Relaxed structures from a DFT study of Cu on Ru's site at the coherent twin boundary on (111) in Ru (Fm-3m)

They can include metastable forms and reference structures, such as a clean host or a free molecule. Learned potentials proposed many of the starting structures, and made any amorphous part.

A guest at one site (CuRu191), relaxed in r2SCAN:
192
Lattice="8.0305 -4.6364 0 0 9.2729 0 0 0 34.8831" pbc="T T T"
Ru 4.013 -2.317 0.04
Ru 6.694 -2.318 0.04
Ru 2.677 -0.001 0.04
Ru 5.355 -0.001 0.046
Ru 1.338 2.319 0.04
Ru 4.016 2.319 0.04
Ru 6.69 2.319 0.04
Ru 0.001 4.634 0.04
Ru 2.677 4.638 0.046
Ru 5.353 4.634 0.04
Ru 8.029 4.636 0.046
Ru 1.34 6.956 0.04
Ru 5.354 -3.091 2.242
Ru 8.028 -3.091 2.231
Ru 4.016 -0.775 2.231
Ru 6.684 -0.768 2.225
Ru 2.677 1.545 2.228
Ru 5.356 1.546 2.231
Ru 1.337 3.866 2.231
Ru 4.017 3.866 2.231
Ru 6.7 3.868 2.225
Ru 0 6.182 2.242
Ru 2.677 6.172 2.225
Ru 1.337 8.498 2.231
Ru 5.36 -1.551 4.395
Ru 2.677 -1.53 4.428
Ru 1.343 0.775 4.395
Ru 4.011 0.775 4.395
Ru 6.699 0.77 4.395
Ru 0.014 3.083 4.428
Ru 2.677 3.086 4.395
Ru 5.34 3.083 4.428
Ru 8.025 3.086 4.395
Ru 1.337 5.417 4.395
Ru 4.017 5.417 4.395
Ru 6.685 5.406 4.395
Ru 4.012 -2.315 6.628
Ru 6.697 -2.317 6.628
Ru 0.004 0.002 6.631
Ru 2.677 -0.023 6.578
Ru 5.35 0.002 6.631
Ru 1.318 2.33 6.578
Ru 4.035 2.33 6.578
Ru 6.687 2.32 6.628
Ru 0.001 4.631 6.628
Ru 2.677 4.632 6.631
Ru 5.352 4.631 6.628
Ru 1.342 6.958 6.628
Ru 5.354 -3.091 8.762
Ru 1.342 -0.761 8.762
Ru 4.011 -0.761 8.762
Ru 6.692 -0.772 8.762
Ru 0.012 1.543 8.762
Cu 2.677 1.545 8.762
Ru 5.342 1.543 8.762
Ru 1.347 3.854 8.762
Ru 4.007 3.854 8.762
Ru 6.693 3.864 8.762
Ru 0 6.182 8.762
Ru 2.677 6.181 8.762
Ru 4.012 -2.315 10.895
Ru 6.697 -2.317 10.895
Ru 0.004 0.002 10.892
Ru 2.677 -0.023 10.945
Ru 5.35 0.002 10.892
Ru 1.318 2.33 10.945
Ru 4.035 2.33 10.945
Ru 6.687 2.32 10.895
Ru 0.001 4.631 10.895
Ru 2.677 4.632 10.892
Ru 5.352 4.631 10.895
Ru 1.342 6.958 10.895
Ru 5.36 -1.551 13.128
Ru 2.677 -1.53 13.096
Ru 1.343 0.775 13.129
Ru 4.011 0.775 13.129
Ru 6.699 0.77 13.128
Ru 0.014 3.083 13.096
Ru 2.677 3.086 13.129
Ru 5.34 3.083 13.096
Ru 8.025 3.086 13.128
Ru 1.337 5.417 13.128
Ru 4.017 5.417 13.128
Ru 6.685 5.406 13.128
Ru 5.354 -3.091 15.282
Ru 8.028 -3.091 15.292
Ru 4.016 -0.775 15.292
Ru 6.684 -0.768 15.298
Ru 2.677 1.545 15.295
Ru 5.356 1.546 15.292
Ru 1.337 3.866 15.292
Ru 4.017 3.866 15.292
Ru 6.7 3.868 15.298
Ru 0 6.182 15.282
Ru 2.677 6.172 15.298
Ru 1.337 8.498 15.292
Ru 4.013 -2.317 17.483
Ru 6.694 -2.318 17.483
Ru 2.677 -0.001 17.484
Ru 5.355 -0.001 17.477
Ru 1.338 2.319 17.484
Ru 4.016 2.319 17.484
Ru 6.69 2.319 17.483
Ru 0.001 4.634 17.483
Ru 2.677 4.638 17.477
Ru 5.353 4.634 17.483
Ru 8.029 4.636 17.477
Ru 1.34 6.956 17.483
Ru 6.692 -3.863 19.675
Ru 2.677 -1.546 19.671
Ru 5.353 -1.546 19.675
Ru 1.339 0.773 19.671
Ru 4.015 0.773 19.671
Ru 6.692 0.773 19.675
Ru -0.001 3.091 19.671
Ru 2.677 3.091 19.671
Ru 5.354 3.091 19.671
Ru 1.338 5.409 19.675
Ru 4.016 5.409 19.675
Ru 0 7.727 19.675
Ru 5.354 -3.091 21.838
Ru 1.339 -0.772 21.84
Ru 4.015 -0.772 21.84
Ru 6.692 -0.773 21.839
Ru 0 1.546 21.84
Ru 2.677 1.545 21.844
Ru 5.353 1.546 21.84
Ru 1.338 3.863 21.84
Ru 4.015 3.863 21.84
Ru 6.692 3.864 21.839
Ru 0 6.182 21.838
Ru 2.677 6.181 21.839
Ru 4.016 -2.319 24.065
Ru 6.691 -2.319 24.065
Ru 0 0 24.065
Ru 2.677 0.001 24.065
Ru 5.354 0 24.065
Ru 1.34 2.318 24.065
Ru 4.014 2.318 24.065
Ru 6.693 2.318 24.065
Ru 0 4.637 24.065
Ru 2.677 4.637 24.065
Ru 5.354 4.637 24.065
Ru 1.338 6.954 24.065
Ru 6.693 -3.864 26.203
Ru 2.677 -1.546 26.203
Ru 5.354 -1.545 26.203
Ru 1.338 0.773 26.203
Ru 4.016 0.773 26.203
Ru 6.692 0.773 26.203
Ru 0 3.091 26.203
Ru 2.677 3.091 26.203
Ru 5.354 3.091 26.203
Ru 1.339 5.409 26.203
Ru 4.015 5.409 26.203
Ru 0 7.728 26.203
Ru 4.016 -2.319 28.341
Ru 6.691 -2.319 28.341
Ru 0 0 28.341
Ru 2.677 0.001 28.341
Ru 5.354 0 28.341
Ru 1.34 2.318 28.341
Ru 4.014 2.318 28.341
Ru 6.693 2.318 28.341
Ru 0 4.637 28.341
Ru 2.677 4.637 28.341
Ru 5.354 4.637 28.341
Ru 1.338 6.954 28.341
Ru 5.354 -3.091 30.568
Ru 1.339 -0.772 30.567
Ru 4.015 -0.772 30.567
Ru 6.692 -0.773 30.568
Ru 0 1.546 30.567
Ru 2.677 1.545 30.563
Ru 5.353 1.546 30.567
Ru 1.338 3.863 30.567
Ru 4.015 3.863 30.567
Ru 6.692 3.864 30.568
Ru 0 6.182 30.568
Ru 2.677 6.181 30.568
Ru 6.692 -3.863 32.732
Ru 2.677 -1.546 32.735
Ru 5.353 -1.546 32.732
Ru 1.339 0.773 32.735
Ru 4.015 0.773 32.735
Ru 6.692 0.773 32.732
Ru -0.001 3.091 32.735
Ru 2.677 3.091 32.735
Ru 5.354 3.091 32.735
Ru 1.338 5.409 32.732
Ru 4.016 5.409 32.732
Ru 0 7.727 32.732

A guest at one site (CuRu191), relaxed in r2SCAN:
192
Lattice="8.0305 -4.6364 0 0 9.2729 0 0 0 34.8831" pbc="T T T"
Ru 4.012 -2.316 0.037
Ru 6.693 -2.316 0.043
Ru 0 0 0.041
Ru 2.678 -0.002 0.043
Ru 1.337 2.32 0.043
Ru 4.019 2.32 0.037
Ru 6.69 2.318 0.043
Ru 0 4.633 0.037
Ru 5.353 4.635 0.043
Ru 1.341 6.955 0.043
Ru 5.354 0 0.051
Ru 2.677 4.636 0.051
Ru 1.336 -0.771 2.232
Ru 4.02 -0.774 2.229
Ru 6.69 -0.768 2.229
Ru 0 1.543 2.232
Ru 5.35 1.542 2.229
Ru 1.34 3.869 2.229
Ru 4.01 3.863 2.229
Ru 6.695 3.865 2.232
Ru 2.68 6.178 2.229
Ru 5.363 -3.097 2.255
Ru 2.667 1.54 2.255
Ru 0 6.193 2.255
Ru 6.684 -3.859 4.39
Ru 5.356 -1.551 4.397
Ru 2.669 -1.541 4.409
Ru 1.346 0.777 4.39
Ru 4.009 0.773 4.397
Ru 6.695 0.778 4.397
Ru 0 3.082 4.409
Ru 2.674 3.086 4.397
Ru 5.362 3.096 4.409
Ru 1.335 5.414 4.397
Ru 4.021 5.41 4.397
Ru 0 7.718 4.39
Ru 4.013 -2.317 6.625
Ru 6.687 -2.291 6.621
Cu 0 0 6.575
Ru 2.703 -0.009 6.621
Ru 5.354 0 6.631
Ru 1.344 2.346 6.621
Ru 4.018 2.32 6.625
Ru 6.671 2.3 6.621
Ru 0 4.633 6.625
Ru 2.677 4.636 6.631
Ru 5.327 4.628 6.621
Ru 1.359 6.936 6.621
Ru 5.359 -3.094 8.755
Ru 1.319 -0.762 8.763
Ru 4.017 -0.773 8.765
Ru 6.692 -0.771 8.765
Ru 0 1.524 8.763
Ru 2.671 1.542 8.755
Ru 5.353 1.545 8.765
Ru 1.339 3.865 8.765
Ru 4.014 3.863 8.765
Ru 6.711 3.875 8.763
Ru 0 6.188 8.755
Ru 2.678 6.181 8.765
Ru 4.014 -2.317 10.888
Ru 6.707 -2.31 10.898
Ru 0 0 10.911
Ru 2.676 -0.017 10.898
Ru 5.354 0 10.9
Ru 1.324 2.326 10.898
Ru 4.017 2.319 10.888
Ru 6.678 2.327 10.898
Ru 0 4.635 10.888
Ru 2.677 4.636 10.9
Ru 5.354 4.62 10.898
Ru 1.352 6.963 10.898
Ru 6.687 -3.861 13.126
Ru 2.675 -1.545 13.119
Ru 5.356 -1.549 13.123
Ru 1.344 0.776 13.126
Ru 4.011 0.773 13.123
Ru 6.694 0.777 13.123
Ru 0 3.089 13.119
Ru 2.675 3.087 13.123
Ru 5.355 3.092 13.119
Ru 1.336 5.413 13.123
Ru 4.02 5.409 13.123
Ru 0 7.721 13.126
Ru 5.352 -3.09 15.291
Ru 1.338 -0.773 15.289
Ru 4.015 -0.772 15.291
Ru 6.692 -0.774 15.291
Ru 0 1.546 15.289
Ru 2.678 1.546 15.291
Ru 5.355 1.546 15.291
Ru 1.339 3.863 15.291
Ru 4.016 3.864 15.291
Ru 6.692 3.864 15.289
Ru 0 6.18 15.291
Ru 2.676 6.182 15.291
Ru 4.016 -2.319 17.482
Ru 6.691 -2.318 17.48
Ru 0 0 17.48
Ru 2.677 0.001 17.48
Ru 5.354 0 17.481
Ru 1.339 2.318 17.48
Ru 4.015 2.318 17.482
Ru 6.692 2.318 17.48
Ru 0 4.637 17.482
Ru 2.677 4.636 17.481
Ru 5.353 4.637 17.48
Ru 1.338 6.954 17.48
Ru 6.693 -3.864 19.673
Ru 2.676 -1.545 19.674
Ru 5.354 -1.546 19.673
Ru 1.338 0.772 19.673
Ru 4.015 0.773 19.673
Ru 6.692 0.773 19.673
Ru 0 3.09 19.674
Ru 2.677 3.091 19.673
Ru 5.354 3.091 19.674
Ru 1.338 5.409 19.673
Ru 4.015 5.409 19.673
Ru 0 7.728 19.673
Ru 5.354 -3.091 21.839
Ru 1.339 -0.773 21.839
Ru 4.015 -0.773 21.839
Ru 6.692 -0.773 21.839
Ru 0 1.547 21.839
Ru 2.677 1.545 21.839
Ru 5.354 1.546 21.839
Ru 1.338 3.864 21.839
Ru 4.015 3.864 21.839
Ru 6.691 3.863 21.839
Ru 0 6.182 21.839
Ru 2.677 6.182 21.839
Ru 4.016 -2.319 24.066
Ru 6.692 -2.319 24.066
Ru 0 0 24.066
Ru 2.677 0.001 24.066
Ru 5.354 0 24.065
Ru 1.339 2.318 24.066
Ru 4.015 2.318 24.066
Ru 6.693 2.318 24.066
Ru 0 4.637 24.066
Ru 2.677 4.636 24.065
Ru 5.354 4.637 24.066
Ru 1.338 6.955 24.066
Ru 6.692 -3.864 26.204
Ru 2.677 -1.545 26.204
Ru 5.354 -1.545 26.204
Ru 1.338 0.773 26.204
Ru 4.016 0.773 26.204
Ru 6.692 0.773 26.204
Ru 0 3.091 26.204
Ru 2.677 3.091 26.204
Ru 5.354 3.091 26.204
Ru 1.339 5.409 26.204
Ru 4.015 5.409 26.204
Ru 0 7.727 26.204
Ru 4.015 -2.318 28.342
Ru 6.692 -2.318 28.341
Ru 0 0 28.341
Ru 2.677 0 28.341
Ru 5.354 0 28.342
Ru 1.338 2.318 28.341
Ru 4.015 2.318 28.342
Ru 6.692 2.318 28.341
Ru 0 4.636 28.342
Ru 2.677 4.636 28.342
Ru 5.354 4.637 28.341
Ru 1.338 6.955 28.341
Ru 5.353 -3.091 30.57
Ru 1.339 -0.773 30.569
Ru 4.015 -0.773 30.568
Ru 6.692 -0.773 30.568
Ru 0 1.546 30.569
Ru 2.677 1.546 30.57
Ru 5.354 1.545 30.568
Ru 1.338 3.864 30.568
Ru 4.015 3.864 30.568
Ru 6.692 3.863 30.569
Ru 0 6.181 30.57
Ru 2.677 6.182 30.568
Ru 6.691 -3.863 32.733
Ru 2.676 -1.545 32.74
Ru 5.354 -1.548 32.733
Ru 1.339 0.773 32.733
Ru 4.013 0.774 32.733
Ru 6.694 0.774 32.733
Ru 0 3.091 32.74
Ru 2.677 3.089 32.733
Ru 5.354 3.091 32.74
Ru 1.337 5.41 32.733
Ru 4.017 5.41 32.733
Ru 0 7.726 32.733

A guest at one site (CuRu191), relaxed in r2SCAN:
192
Lattice="8.0305 -4.6364 0 0 9.2729 0 0 0 34.8831" pbc="T T T"
Ru 0.003 0.002 0.041
Ru 2.674 0.002 0.041
Ru 5.362 -0.002 0.038
Ru 8.028 0.008 0.038
Ru 1.338 2.315 0.041
Ru 6.686 2.312 0.038
Ru 2.679 4.644 0.038
Ru 5.346 4.634 0.038
Ru 4.021 6.949 0.038
Ru 6.704 -2.325 0.067
Ru 4.003 2.311 0.067
Ru 1.338 6.969 0.067
Ru 5.357 -3.09 2.229
Ru 8.024 -3.087 2.218
Ru 4.006 -0.767 2.246
Ru 6.693 -0.776 2.229
Ru 2.684 1.55 2.218
Ru 5.35 1.547 2.229
Ru 1.338 3.853 2.246
Ru 4.015 3.86 2.229
Ru 6.702 3.869 2.246
Ru 0.003 6.184 2.229
Ru 2.674 6.184 2.229
Ru 1.338 8.492 2.218
Ru 5.354 -1.545 4.398
Ru 8.018 -1.529 4.399
Cu 1.338 0.773 4.42
Ru 4.036 0.775 4.399
Ru 6.692 0.773 4.395
Ru 2.689 3.108 4.399
Ru 5.354 3.091 4.398
Ru 8.022 3.072 4.399
Ru 1.338 5.409 4.398
Ru 4.015 5.409 4.395
Ru 6.671 5.411 4.399
Ru 2.685 7.708 4.399
Ru 4.013 -2.31 6.626
Ru 6.701 -2.324 6.618
Ru 2.693 -0.009 6.633
Ru 5.346 -0.002 6.626
Ru 1.338 2.337 6.633
Ru 4.006 2.313 6.618
Ru 6.695 2.326 6.626
Ru 0.006 4.63 6.626
Ru 2.671 4.63 6.626
Ru 5.362 4.635 6.626
Ru 8.014 4.627 6.633
Ru 1.338 6.965 6.618
Ru 4.011 -0.77 8.748
Ru 1.338 3.858 8.748
Ru 6.697 3.866 8.748
Ru 5.353 -3.088 8.761
Ru 1.338 -0.772 8.759
Ru 6.689 -0.773 8.761
Ru 0.001 1.545 8.759
Ru 2.676 1.545 8.759
Ru 5.355 1.548 8.761
Ru 4.018 3.863 8.761
Ru 0.002 6.18 8.761
Ru 2.675 6.18 8.761
Ru 6.693 -2.319 10.892
Ru 0.002 0.001 10.9
Ru 2.675 0.001 10.9
Ru 5.354 0.004 10.896
Ru 8.027 -0.002 10.896
Ru 1.338 2.316 10.9
Ru 4.014 2.318 10.892
Ru 6.695 2.316 10.896
Ru 2.681 4.635 10.896
Ru 5.353 4.641 10.896
Ru 1.338 6.956 10.892
Ru 4.012 6.952 10.896
Ru 2.678 -1.545 13.124
Ru 5.352 -1.544 13.125
Ru 1.338 0.773 13.122
Ru 4.015 0.771 13.124
Ru 6.692 0.773 13.119
Ru 0.001 3.092 13.124
Ru 2.675 3.092 13.124
Ru 5.356 3.092 13.125
Ru 8.029 3.092 13.124
Ru 1.338 5.407 13.125
Ru 4.015 5.409 13.119
Ru 6.692 5.407 13.124
Ru 5.354 -3.091 15.29
Ru 1.338 -0.774 15.29
Ru 4.016 -0.773 15.287
Ru 6.692 -0.773 15.29
Ru -0.001 1.546 15.29
Ru 2.678 1.546 15.29
Ru 5.353 1.546 15.29
Ru 1.338 3.864 15.287
Ru 4.015 3.863 15.29
Ru 6.692 3.864 15.287
Ru 0 6.182 15.29
Ru 2.676 6.182 15.29
Ru 4.015 -2.319 17.481
Ru 6.692 -2.318 17.481
Ru 0.001 0 17.482
Ru 2.676 0 17.482
Ru 5.354 0.001 17.481
Ru 1.338 2.318 17.482
Ru 4.016 2.318 17.481
Ru 6.693 2.318 17.481
Ru -0.001 4.636 17.481
Ru 2.677 4.636 17.481
Ru 5.354 4.637 17.481
Ru 1.338 6.954 17.481
Ru 6.692 -3.864 19.673
Ru 2.677 -1.546 19.673
Ru 5.354 -1.546 19.673
Ru 1.338 0.773 19.672
Ru 4.016 0.772 19.673
Ru 6.692 0.773 19.673
Ru 0 3.091 19.673
Ru 2.677 3.091 19.673
Ru 5.354 3.091 19.673
Ru 1.338 5.409 19.673
Ru 4.015 5.409 19.673
Ru 0 7.727 19.673
Ru 5.354 -3.091 21.839
Ru 1.338 -0.773 21.839
Ru 4.015 -0.773 21.839
Ru 6.692 -0.773 21.839
Ru 0 1.545 21.839
Ru 2.677 1.545 21.839
Ru 5.353 1.546 21.839
Ru 1.338 3.864 21.839
Ru 4.015 3.863 21.839
Ru 6.692 3.864 21.839
Ru 0 6.182 21.839
Ru 2.676 6.182 21.839
Ru 4.015 -2.318 24.066
Ru 6.692 -2.318 24.066
Ru 0 0 24.066
Ru 2.677 0 24.066
Ru 5.354 0 24.066
Ru 1.338 2.318 24.066
Ru 4.016 2.318 24.066
Ru 6.692 2.318 24.066
Ru 0 4.636 24.066
Ru 2.677 4.636 24.066
Ru 5.354 4.637 24.066
Ru 1.338 6.954 24.066
Ru 6.692 -3.863 26.204
Ru 2.676 -1.546 26.204
Ru 5.354 -1.546 26.204
Ru 1.338 0.773 26.203
Ru 4.015 0.773 26.204
Ru 6.692 0.773 26.204
Ru 0 3.091 26.204
Ru 2.677 3.091 26.204
Ru 5.353 3.091 26.204
Ru 1.338 5.41 26.204
Ru 4.015 5.409 26.204
Ru 0 7.727 26.204
Ru 4.015 -2.318 28.341
Ru 6.691 -2.318 28.344
Ru 0 0 28.343
Ru 2.677 0 28.343
Ru 5.353 0 28.341
Ru 1.338 2.319 28.343
Ru 4.016 2.319 28.344
Ru 6.692 2.319 28.341
Ru 0 4.636 28.341
Ru 2.677 4.636 28.341
Ru 5.354 4.636 28.341
Ru 1.338 6.954 28.344
Ru 5.355 -3.09 30.567
Ru 1.338 -0.773 30.566
Ru 4.015 -0.773 30.573
Ru 6.692 -0.774 30.567
Ru 0 1.546 30.566
Ru 2.677 1.546 30.566
Ru 5.352 1.546 30.567
Ru 1.338 3.864 30.573
Ru 4.015 3.862 30.567
Ru 6.692 3.864 30.573
Ru 0.002 6.183 30.567
Ru 2.675 6.183 30.567
Ru 2.678 -1.545 32.735
Ru 5.349 -1.543 32.728
Ru 1.338 0.773 32.732
Ru 4.016 0.772 32.735
Ru 6.692 0.773 32.745
Ru 0.001 3.092 32.735
Ru 2.676 3.092 32.735
Ru 5.358 3.094 32.728
Ru 8.029 3.091 32.735
Ru 1.338 5.404 32.728
Ru 4.015 5.409 32.745
Ru 6.692 5.408 32.735

A guest at one site (CuRu191), relaxed in r2SCAN:
192
Lattice="8.0305 -4.6364 0 0 9.2729 0 0 0 34.8831" pbc="T T T"
Ru 4.013 -2.314 0.039
Ru 6.697 -2.319 0.039
Ru 0.008 0.004 0.049
Ru 2.677 -0.009 0.03
Ru 5.346 0.004 0.049
Ru 1.33 2.323 0.03
Ru 4.023 2.323 0.03
Ru 6.688 2.318 0.039
Ru 0.003 4.633 0.039
Ru 2.677 4.628 0.049
Ru 5.351 4.633 0.039
Ru 1.34 6.959 0.039
Ru 5.354 -3.091 2.231
Ru 8.01 -3.092 2.232
Ru 4.026 -0.79 2.232
Ru 6.692 -0.773 2.233
Cu 2.677 1.545 2.223
Ru 5.374 1.545 2.232
Ru 1.329 3.881 2.232
Ru 4.025 3.881 2.232
Ru 6.692 3.864 2.233
Ru 0 6.182 2.231
Ru 2.677 6.182 2.233
Ru 1.328 8.483 2.232
Ru 6.698 -3.864 4.401
Ru 2.677 -1.538 4.386
Ru 5.351 -1.541 4.401
Ru 1.335 0.771 4.41
Ru 4.019 0.771 4.41
Ru 6.687 0.772 4.401
Ru 0.006 3.087 4.386
Ru 2.677 3.095 4.41
Ru 5.347 3.087 4.386
Ru 1.341 5.405 4.401
Ru 4.012 5.405 4.401
Ru 0.002 7.732 4.401
Ru 6.683 -2.317 6.626
Ru 0.014 0.008 6.597
Ru 2.677 0.003 6.626
Ru 5.34 0.008 6.597
Ru 8.025 0.007 6.626
Ru 1.341 2.317 6.626
Ru 4.013 2.317 6.626
Ru 6.701 2.319 6.626
Ru 2.677 4.621 6.597
Ru 5.359 4.644 6.626
Ru 1.335 6.946 6.626
Ru 4.019 6.946 6.626
Ru 5.354 -3.091 8.754
Ru 1.337 -0.773 8.759
Ru 4.017 -0.773 8.759
Ru 6.692 -0.773 8.763
Ru -0.001 1.544 8.759
Ru 2.677 1.545 8.762
Ru 5.354 1.544 8.759
Ru 1.339 3.865 8.759
Ru 4.015 3.865 8.759
Ru 6.693 3.864 8.763
Ru 0 6.182 8.754
Ru 2.677 6.181 8.763
Ru 4.012 -2.316 10.899
Ru 6.696 -2.316 10.899
Ru -0.001 0 10.894
Ru 2.677 -0.003 10.898
Ru 5.354 0 10.894
Ru 1.335 2.32 10.898
Ru 4.018 2.32 10.898
Ru 6.688 2.32 10.899
Ru 0 4.632 10.899
Ru 2.677 4.637 10.894
Ru 5.353 4.632 10.899
Ru 1.342 6.957 10.899
Ru 6.691 -3.863 13.124
Ru 2.677 -1.545 13.121
Ru 5.354 -1.547 13.124
Ru 1.34 0.774 13.124
Ru 4.014 0.774 13.124
Ru 6.693 0.774 13.124
Ru 0 3.091 13.121
Ru 2.677 3.089 13.124
Ru 5.353 3.091 13.121
Ru 1.337 5.41 13.124
Ru 4.017 5.41 13.124
Ru 0 7.726 13.124
Ru 5.354 -3.091 15.289
Ru 1.338 -0.772 15.291
Ru 4.016 -0.772 15.291
Ru 6.692 -0.773 15.291
Ru 0 1.545 15.291
Ru 2.677 1.545 15.288
Ru 5.354 1.545 15.291
Ru 1.339 3.864 15.291
Ru 4.015 3.864 15.291
Ru 6.693 3.864 15.291
Ru 0 6.182 15.289
Ru 2.677 6.181 15.291
Ru 4.015 -2.318 17.482
Ru 6.692 -2.318 17.482
Ru 0 0 17.481
Ru 2.677 0 17.482
Ru 5.354 0 17.481
Ru 1.339 2.318 17.482
Ru 4.015 2.318 17.482
Ru 6.692 2.318 17.482
Ru 0 4.636 17.482
Ru 2.677 4.637 17.481
Ru 5.354 4.636 17.482
Ru 1.338 6.955 17.482
Ru 6.692 -3.864 19.673
Ru 2.677 -1.546 19.674
Ru 5.354 -1.545 19.673
Ru 1.338 0.773 19.673
Ru 4.015 0.773 19.673
Ru 6.692 0.773 19.673
Ru 0 3.091 19.674
Ru 2.677 3.091 19.673
Ru 5.354 3.091 19.674
Ru 1.339 5.409 19.673
Ru 4.015 5.409 19.673
Ru 0 7.728 19.673
Ru 5.354 -3.091 21.841
Ru 1.339 -0.773 21.84
Ru 4.015 -0.773 21.84
Ru 6.692 -0.773 21.839
Ru 0 1.546 21.84
Ru 2.677 1.545 21.841
Ru 5.354 1.546 21.84
Ru 1.338 3.863 21.84
Ru 4.015 3.863 21.84
Ru 6.692 3.864 21.839
Ru 0 6.182 21.841
Ru 2.677 6.182 21.839
Ru 4.016 -2.319 24.066
Ru 6.691 -2.319 24.066
Ru 0 0 24.067
Ru 2.677 0.001 24.066
Ru 5.353 0 24.067
Ru 1.339 2.318 24.066
Ru 4.014 2.318 24.066
Ru 6.693 2.318 24.066
Ru 0 4.638 24.066
Ru 2.677 4.636 24.067
Ru 5.354 4.638 24.066
Ru 1.337 6.954 24.066
Ru 6.693 -3.864 26.204
Ru 2.677 -1.546 26.206
Ru 5.354 -1.545 26.204
Ru 1.338 0.773 26.206
Ru 4.015 0.773 26.206
Ru 6.691 0.772 26.204
Ru 0 3.091 26.206
Ru 2.677 3.091 26.206
Ru 5.354 3.091 26.206
Ru 1.339 5.409 26.204
Ru 4.015 5.409 26.204
Ru 0 7.728 26.204
Ru 4.014 -2.317 28.341
Ru 6.694 -2.317 28.341
Ru -0.001 0 28.349
Ru 2.677 -0.001 28.342
Ru 5.354 0 28.349
Ru 1.337 2.319 28.342
Ru 4.016 2.319 28.342
Ru 6.69 2.319 28.341
Ru 0 4.635 28.341
Ru 2.677 4.637 28.349
Ru 5.354 4.635 28.341
Ru 1.34 6.956 28.341
Ru 5.354 -3.091 30.575
Ru 1.338 -0.773 30.569
Ru 4.016 -0.773 30.569
Ru 6.69 -0.771 30.563
Ru -0.001 1.545 30.569
Ru 2.677 1.545 30.566
Ru 5.354 1.545 30.569
Ru 1.338 3.865 30.569
Ru 4.015 3.865 30.569
Ru 6.695 3.865 30.563
Ru 0 6.182 30.575
Ru 2.677 6.179 30.563
Ru 5.359 -1.55 32.732
Ru 1.341 0.774 32.734
Ru 4.013 0.774 32.734
Ru 6.699 0.771 32.732
Ru 2.677 3.088 32.734
Ru 8.025 3.086 32.732
Ru 1.337 5.416 32.732
Ru 4.017 5.416 32.732
Ru 6.686 5.407 32.732
Ru 2.677 -1.531 32.757
Ru 0.013 3.084 32.757
Ru 5.341 3.084 32.757
